Relaxed structures: CdSe/CdS0.5Se0.5 on ZnTe(001)

Each layer is strained to the substrate's lattice, and an alloy is one quasirandom cell.

Bulk CdS0.5Se0.5, strained in its (001) plane (CdS0.5Se0.5), relaxed in r2SCAN+rVV10:
{"group": "C2", "cell": {"a": 12.174, "b": 12.174, "c": 11.66, "beta": 90.0}, "sites": [["Cd", "2a", 0, 0.2495, 0], ["Cd", "2a", 0, 0.7576, 0], ["Cd", "2b", 0, 0.2424, 0.5], ["Cd", "2b", 0, 0.7503, 0.5], ["Cd", "4c", 0.0035, 0.0039, 0.7567], ["Cd", "4c", 0.0037, 0.4959, 0.7567], ["Cd", "4c", 0.2424, 0.2499, 0.7508], ["Cd", "4c", 0.2459, 0.0037, 0.5059], ["Cd", "4c", 0.2462, 0.9965, 0.0058], ["Cd", "4c", 0.2496, 0.2501, 0.2375], ["S", "4c", 0.1223, 0.125, 0.6285], ["S", "4c", 0.1225, 0.125, 0.1216], ["S", "4c", 0.1251, 0.8776, 0.8779], ["S", "4c", 0.1251, 0.3724, 0.8791], ["Se", "4c", 0.1251, 0.3725, 0.3723], ["Se", "4c", 0.1251, 0.8775, 0.371], ["Se", "4c", 0.1274, 0.625, 0.1216], ["Se", "4c", 0.1277, 0.625, 0.6284]]}

A superlattice of the two layers (48 Cd, 14 S and 34 Se atoms), relaxed in r2SCAN:
96
Lattice="8.6083 0 0 0 8.6083 0 0 0 35.9566" pbc="T T T"
Cd 4.315 0.044 0.744
Cd 8.599 0.004 0.714
Cd 0 4.301 0.697
Cd 4.305 4.263 0.727
Se 2.143 0.01 2.258
Se 6.466 0.01 2.279
Se 2.143 4.296 2.251
Se 6.466 4.296 2.255
Cd 2.144 2.154 3.813
Cd 6.465 2.158 3.82
Cd 2.152 6.456 3.795
Cd 6.458 6.452 3.801
Se 0.002 6.455 5.347
Se 4.303 6.455 5.344
Se 0.002 2.155 5.367
Se 4.302 2.155 5.351
Cd 0.001 4.31 6.905
Cd 4.304 4.307 6.899
Cd 0.001 8.604 6.902
Cd 4.304 8.607 6.896
Se 2.154 0 8.445
Se 6.455 0 8.444
Se 2.154 4.306 8.445
Se 6.455 4.306 8.445
Cd 2.152 2.153 9.992
Cd 6.456 2.153 9.993
Cd 2.152 6.456 9.992
Cd 6.457 6.457 9.993
Se 0.001 2.155 11.538
Se 4.303 2.155 11.537
Se 0.001 6.455 11.537
Se 4.303 6.454 11.533
Cd 0.005 0 13.08
Cd 0.001 4.305 13.088
Cd 4.304 4.307 13.084
Cd 4.299 8.606 13.076
Se 2.155 4.311 14.633
Se 6.454 4.31 14.63
Se 2.154 8.602 14.629
Se 6.454 8.601 14.608
Cd 6.436 2.141 16.15
Cd 2.173 2.152 16.166
Cd 2.152 6.458 16.193
Cd 6.456 6.467 16.177
Se 4.312 2.136 17.723
Se 8.601 2.135 17.674
Se 4.312 6.473 17.727
Se 8.6 6.47 17.724
Cd 4.36 4.305 19.243
Cd 8.552 4.281 19.208
Cd 4.305 -0.001 19.298
Cd 8.606 0.021 19.26
S 2.14 0.013 20.668
S 6.468 0.011 20.668
Se 2.14 4.29 20.694
S 6.468 4.291 20.681
Cd 6.508 6.459 22.043
Cd 6.459 2.146 22.092
Cd 2.095 6.523 22.117
Cd 2.15 2.083 22.167
S 4.328 2.125 23.515
S 8.585 2.128 23.518
Se 4.326 6.478 23.544
S 8.582 6.479 23.53
Cd 8.603 4.299 24.88
Cd 8.545 0.004 24.951
Cd 4.369 0.068 25.028
Cd 4.307 4.232 24.956
Se 2.13 0.023 26.449
S 6.481 0.022 26.454
Se 2.128 4.279 26.453
Se 6.48 4.28 26.461
Cd 6.46 6.52 27.888
Cd 2.087 2.148 28.03
Cd 6.521 2.086 27.958
Cd 2.15 6.457 27.96
Se 4.327 2.128 29.454
S 8.584 2.126 29.46
Se 4.329 6.481 29.462
Se 8.585 6.478 29.468
Cd 8.538 4.236 30.891
Cd 4.307 0.005 31.04
Cd 8.604 0.064 30.969
Cd 4.375 4.301 30.963
S 2.129 0.031 32.392
S 6.479 0.027 32.403
Se 2.129 4.28 32.373
S 6.481 4.278 32.405
Cd 6.54 6.458 33.75
Cd 6.46 2.151 33.846
Cd 2.067 6.511 33.799
Cd 2.15 2.104 33.893
Se 4.316 6.464 35.211
S 4.317 2.146 35.253
S 8.597 2.145 35.263
S 8.594 6.465 35.265
